Relaxed structures: amorphous Fe60Co29Ta11

A learned potential made each cell by melting and quenching, and DFT then relaxed it at 0 K.

A cell of the glass, with its volume free (29 Co, 60 Fe and 11 Ta atoms), relaxed in r2SCAN:
100
Lattice="10.7267 0 0 0 10.7267 0 0 0 10.7267" pbc="T T T"
Fe 3.571 3.742 0.097
Fe 10.608 9.126 0.258
Co 7.84 2.109 0.402
Fe 8.096 8.927 0.45
Fe 4.169 10.1 0.606
Ta 1.477 0.546 0.923
Co 0.959 7.141 0.938
Ta 10.091 2.651 1.143
Fe 4.804 5.915 1.126
Co 5.849 8.295 1.226
Fe 3.841 1.573 1.43
Fe 7.439 6.37 1.469
Ta 6.477 0.07 1.613
Fe 9.343 10.659 1.64
Co 1.677 3.143 1.664
Fe 2.27 5.375 1.711
Co 5.938 2.729 1.899
Fe 10.232 5.261 1.915
Ta 3.394 7.97 2.012
Fe 7.956 3.957 2.067
Ta 9.592 7.797 2.409
Fe 3.88 3.774 2.515
Fe 0.946 9.373 2.594
Fe 8.242 1.608 2.904
Co 5.902 4.884 3.041
Co 7.38 8.758 2.966
Fe 3.009 10.617 2.96
Co 0.191 1.218 3.132
Fe 1.414 6.965 3.257
Co 5.027 1.319 3.531
Fe 5.653 7.197 3.458
Fe 2.359 2.133 3.722
Fe 8.015 5.736 3.659
Co 1.583 4.506 3.888
Fe 4.961 9.579 3.874
Fe 9.492 9.978 3.853
Ta 9.823 3.575 3.975
Fe 3.691 5.775 3.97
Fe 7.162 3.12 4.432
Fe 10.286 6.146 4.394
Fe 7.278 10.671 4.409
Fe 2.639 8.817 4.522
Fe 4.607 3.367 4.794
Co 0.253 8.398 4.807
Co 8.503 7.724 4.879
Fe 0.829 0.012 5.067
Fe 9.252 1.289 5.132
Fe 3.17 0.502 5.454
Fe 6.117 5.694 5.503
Fe 6.398 8.558 5.517
Co 0.667 2.332 5.576
Fe 1.853 6.528 5.639
Fe 5.574 0.902 5.736
Fe 4.173 7.39 5.73
Co 8.436 5.283 5.914
Fe 2.367 3.922 6.077
Co 0.101 4.773 6.104
Fe 9.162 9.583 6.205
Fe 6.249 3.229 6.647
Co 4.428 9.566 6.556
Fe 10.278 7.206 6.703
Co 7.665 1.124 6.842
Fe 8.989 3.209 6.757
Co 3.96 2.314 6.947
Co 4.284 5.079 6.888
Fe 7.824 7.277 7.118
Ta 1.55 9.114 7.07
Co 1.999 1.267 7.467
Co 6.998 9.678 7.504
Ta 10.239 0.878 7.61
Co 5.535 7.462 7.695
Co 0.527 3.389 7.827
Fe 1.551 5.731 7.904
Fe 6.801 5.089 8.042
Co 3.183 7.435 8.069
Fe 5.495 0.907 8.151
Ta 9.495 5.544 8.433
Fe 2.679 3.734 8.6
Ta 9.267 8.892 8.715
Fe 3.699 9.854 8.716
Co 7.314 2.854 8.82
Fe 5.026 3.294 8.773
Fe 4.656 5.603 9.19
Fe 0.628 7.461 9.211
Co 1.185 10.383 9.163
Fe 9.542 2.849 9.325
Fe 7.744 0.524 9.36
Fe 3.305 1.395 9.596
Fe 6.064 9.579 9.708
Co 1.096 2.196 9.758
Ta 7.005 6.944 9.788
Fe 4.452 7.853 10.115
Fe 9.949 0.54 10.166
Fe 2.643 6.223 10.246
Fe 0.701 4.664 10.295
Fe 5.614 1.617 10.443
Fe 2.249 8.811 10.482
Co 8.577 4.647 10.612
Fe 6.26 4.25 10.724
Co 9.505 6.844 10.7

A cell of the glass, with its volume free (29 Co, 60 Fe and 11 Ta atoms), relaxed in r2SCAN:
100
Lattice="10.7301 0 0 0 10.7301 0 0 0 10.7301" pbc="T T T"
Co 1.144 3.626 0.071
Fe 7.246 8.673 0.128
Fe 9.992 1.605 0.283
Ta 9.317 4.184 0.318
Fe 5.938 0.263 0.57
Fe 7.035 2.489 0.608
Co 5.095 4.693 0.7
Fe 4.55 8.896 0.707
Fe 4.519 2.255 1.049
Co 2.006 1.394 1.119
Ta 0.237 7.846 1.062
Co 8.81 6.408 1.398
Fe 8.232 0.078 1.526
Fe 3.787 6.606 1.475
Co 10.691 10.465 1.65
Co 0.577 5.303 1.694
Fe 6.31 7.102 1.694
Fe 2.755 4.145 1.82
Co 2.337 9.274 1.797
Fe 7.113 4.517 1.969
Fe 0.356 2.695 2.299
Fe 8.634 2.273 2.432
Fe 6.286 9.507 2.366
Fe 8.637 8.479 2.471
Ta 4.039 0.263 2.621
Fe 6.431 1.387 2.922
Co 5.126 3.387 2.871
Fe 9.352 4.51 2.975
Fe 4.345 8.316 3.198
Fe 1.506 0.335 3.281
Co 2.785 2.423 3.41
Ta 2.129 6.808 3.359
Fe 10.273 6.682 3.453
Ta 5.262 5.774 3.607
Fe 7.801 6.199 3.625
Co 0.263 8.936 3.565
Co 9.8 0.582 3.86
Fe 0.906 4.343 3.997
Fe 7.841 10.099 4.056
Fe 3.32 4.558 4.243
Co 6.416 8.053 4.326
Fe 7.229 3.83 4.488
Fe 2.637 9.222 4.547
Fe 9.541 2.872 4.593
Fe 5.459 10.414 4.635
Co 0.929 1.955 4.805
Fe 4.972 2.402 4.967
Fe 8.744 7.863 4.953
Fe 7.478 1.429 5.292
Fe 3.138 0.714 5.505
Fe 9.524 5.394 5.455
Fe 3.669 7.071 5.484
Co 0.758 10.418 5.504
Co 2.602 3.16 5.855
Co 1.792 5.484 5.909
Ta 0.573 7.742 5.895
Fe 9.187 9.906 6.001
Ta 6.882 6.036 6.221
Co 4.511 4.895 6.299
Co 9.875 1.372 6.415
Co 0.338 3.618 6.409
Fe 6.928 9.032 6.485
Fe 4.369 9.289 6.491
Fe 5.441 0.755 6.807
Fe 8.68 3.404 6.801
Fe 6.354 3.127 7.009
Fe 1.367 1.393 7.237
Fe 2.114 9.44 7.207
Fe 9.068 7.39 7.276
Co 4.019 2.622 7.49
Fe 7.635 0.859 7.622
Fe 5.035 7.277 7.562
Fe 0.007 5.65 7.708
Co 10.625 9.803 7.767
Ta 2.642 6.619 8.024
Fe 2.117 4.042 8.173
Fe 3.466 0.482 8.257
Fe 8.292 5.141 8.418
Fe 8.407 9.345 8.496
Fe 9.885 1.002 8.729
Co 7.035 7.282 8.652
Fe 10.419 3.381 8.754
Ta 5.358 4.824 8.766
Fe 0.485 7.916 8.876
Ta 5.762 9.719 8.887
Fe 3.421 8.856 9.102
Fe 5.609 1.799 9.245
Fe 7.953 2.87 9.155
Fe 1.56 1.805 9.492
Fe 9.151 7.023 9.792
Co 7.828 0.516 9.942
Co 3.523 2.97 9.911
Co 0.64 5.756 9.955
Co 4.938 6.997 10.037
Ta 1.32 10.124 10.091
Fe 2.991 5.247 10.277
Co 7.114 5.757 10.507
Fe 9.574 9.577 10.49
Co 3.687 0.26 10.574
Co 2.365 7.511 10.632

A cell of the glass, with its volume free (29 Co, 60 Fe and 11 Ta atoms), relaxed in r2SCAN:
100
Lattice="10.7337 0 0 0 10.7337 0 0 0 10.7337" pbc="T T T"
Co 4.446 2.919 0.148
Fe 0.327 2.906 0.326
Co 8.969 4.407 0.52
Fe 6.917 5.543 0.635
Fe 4.942 7.163 0.598
Ta 0.825 5.377 0.81
Fe 4.863 0.058 0.868
Ta 7.526 8.22 0.858
Fe 0.941 9.826 1.006
Fe 3.748 5.019 1.259
Fe 10.217 7.715 1.359
Co 2.259 3.256 1.579
Co 6.29 1.635 1.746
Ta 8.832 2.269 1.743
Ta 2.36 7.659 1.909
Fe 9.318 10.247 2.026
Co 0.671 1.286 2.161
Fe 4.749 8.877 2.257
Fe 2.765 10.693 2.261
Fe 4.059 2.03 2.419
Fe 6.285 3.953 2.411
Co 10.648 3.782 2.667
Co 6.537 6.911 2.773
Ta 8.621 5.411 2.889
Fe 7.018 9.513 3.034
Co 0.153 6.388 3.124
Co 4.338 6.45 3.086
Co 2.075 5.058 3.207
Fe 8.854 7.981 3.154
Co 0.496 8.925 3.358
Fe 5.14 0.195 3.703
Fe 7.677 1.012 3.655
Fe 4.069 3.999 3.747
Co 1.713 2.666 3.78
Fe 9.987 1.86 4.338
Ta 3.012 9.352 4.346
Fe 1.061 0.281 4.375
Co 5.915 2.439 4.371
Co 8.222 3.359 4.362
Fe 1.924 7.06 4.472
Fe 9.299 9.981 4.534
Co 6.209 5.151 4.563
Fe 5.277 8.165 4.625
Fe 3.411 1.572 4.99
Fe 0.018 4.499 5.038
Fe 7.468 7.604 5.067
Fe 3.907 5.917 5.321
Ta 9.996 7.253 5.336
Fe 6.79 10.094 5.373
Co 2.392 4.137 5.588
Fe 8.302 5.255 5.804
Fe 8.133 1.194 6.149
Fe 1.089 2.184 6.076
Co 4.587 3.717 6.125
Fe 0.923 9.049 6.112
Fe 4.535 10.135 6.245
Fe 6.904 3.485 6.446
Fe 3.624 7.901 6.512
Co 10.443 0.358 6.55
Fe 1.47 6.463 6.629
Co 2.323 0.2 6.694
Fe 5.396 1.543 6.669
Fe 8.665 9.315 6.716
Fe 9.493 3.053 7.016
Fe 5.886 5.837 7.006
Fe 6.143 8.344 7.173
Co 9.997 5.549 7.37
Co 8.143 6.971 7.432
Fe 1.202 4.085 7.522
Fe 3.06 2.268 7.888
Fe 3.4 5.336 7.861
Fe 6.627 10.577 7.878
Fe 10.384 8.129 8.014
Co 7.243 2.05 8.306
Fe 2.253 8.075 8.343
Fe 5.239 3.489 8.412
Co 9.134 0.302 8.467
Co 3.841 10.087 8.498
Fe 0.588 1.98 8.642
Fe 7.757 4.611 8.581
Fe 4.475 7.446 8.777
Fe 1.038 6.06 8.914
Fe 7.931 8.874 8.946
Ta 1.042 10.215 8.882
Co 10.382 4.247 9.3
Fe 6.686 6.871 9.339
Fe 5.09 1.179 9.398
Fe 9.016 2.45 9.676
Co 2.439 3.916 9.696
Co 5.054 5.204 9.86
Ta 9.3 6.592 9.884
Fe 5.694 9.187 9.886
Co 2.917 6.474 10.24
Co 0.978 7.917 10.315
Fe 9.712 9.282 10.358
Ta 7.526 0.331 10.563
Fe 6.79 3.099 10.596
Fe 3.22 9.176 10.612
Fe 10.307 0.76 10.72
Ta 2.449 1.216 10.676

A cell of the glass, with its volume free (29 Co, 60 Fe and 11 Ta atoms), relaxed in r2SCAN:
100
Lattice="10.7219 0 0 0 10.7219 0 0 0 10.7219" pbc="T T T"
Fe 0.004 7.581 0.013
Fe 7.985 1.957 0.095
Fe 3.696 0.794 0.306
Fe 0.455 4.865 0.275
Ta 2.226 9.061 0.321
Fe 4.438 3.329 0.483
Ta 7.045 10.285 0.834
Co 2.133 2.745 0.914
Co 4.039 7.492 0.99
Ta 10.038 10.164 0.97
Fe 10.499 2.205 1.113
Fe 2.92 5.083 1.295
Fe 8.591 8.096 1.3
Co 8.961 4.008 1.415
Fe 5.288 5.607 1.554
Fe 7.567 5.985 1.823
Co 5.797 1.561 1.876
Co 1.791 0.24 1.977
Fe 9.932 6.253 1.95
Fe 6.703 3.644 2.075
Fe 1.608 6.769 2.084
Fe 6.139 8.112 2.132
Fe 4.478 9.907 2.063
Co 8.368 1.149 2.353
Fe 0.538 4.399 2.553
Fe 0.205 8.601 2.726
Fe 3.714 1.406 2.909
Co 2.619 8.737 2.853
Fe 4.04 3.926 2.996
Fe 1.432 2.276 3.22
Fe 10.532 0.369 3.325
Fe 8.416 9.506 3.299
Fe 4.095 6.719 3.443
Fe 9.754 2.612 3.537
Fe 6.336 0.115 3.672
Fe 8.829 4.832 3.806
Co 8.63 7.212 3.831
Fe 6.233 5.331 3.905
Fe 7.384 2.52 4.033
Co 2.269 5.115 4.008
Fe 0.171 6.492 4.247
Co 4.462 9.085 4.348
Co 5.23 2.66 4.43
Fe 6.403 7.842 4.441
Fe 2.169 10.527 4.447
Fe 8.641 0.576 5.039
Fe 2.853 2.623 5.024
Fe 0.416 4.008 4.985
Fe 10.428 9.361 4.988
Ta 2.272 7.72 5.242
Fe 4.507 0.505 5.277
Ta 0.349 1.445 5.663
Fe 8.774 3.384 5.73
Ta 4.2 4.952 5.715
Co 8.457 8.265 5.926
Fe 6.507 9.787 5.934
Fe 7.277 6.125 6.042
Co 9.614 5.727 6.108
Co 6.724 1.423 6.187
Co 6.46 3.887 6.22
Fe 4.994 7.389 6.324
Co 1.464 5.602 6.387
Fe 3.694 9.333 6.688
Co 1.211 9.787 6.737
Co 2.737 0.929 6.789
Fe 4.575 2.431 6.752
Fe 10.693 7.716 6.75
Fe 2.212 3.464 7.276
Co 10.57 3.66 7.299
Fe 9.214 9.993 7.306
Ta 8.905 1.872 7.726
Fe 8.286 4.742 7.924
Fe 3.222 5.953 7.884
Fe 6.539 8.618 8.021
Ta 5.038 0.333 8.145
Co 0.738 1.019 8.085
Fe 5.979 5.922 8.094
Fe 8.6 7.241 8.143
Co 1.855 7.884 8.23
Co 6.717 2.776 8.333
Fe 4.629 3.865 8.53
Ta 0.197 5.728 8.607
Fe 2.665 10.245 8.776
Co 7.379 0.083 8.868
Fe 4.173 7.951 8.931
Fe 0.234 9.425 9.048
Co 3.054 2.04 9.119
Fe 0.633 2.877 9.437
Co 9.664 0.735 9.715
Co 9.25 3.606 9.736
Fe 2.538 4.308 9.664
Co 8.685 8.968 9.731
Co 4.499 5.723 10.033
Co 5.724 1.646 10.174
Fe 2.234 6.615 10.234
Ta 6.794 4.42 10.333
Fe 8.855 6.061 10.349
Fe 1.293 0.719 10.401
Ta 6.529 7.421 10.357
Fe 4.988 9.579 10.37
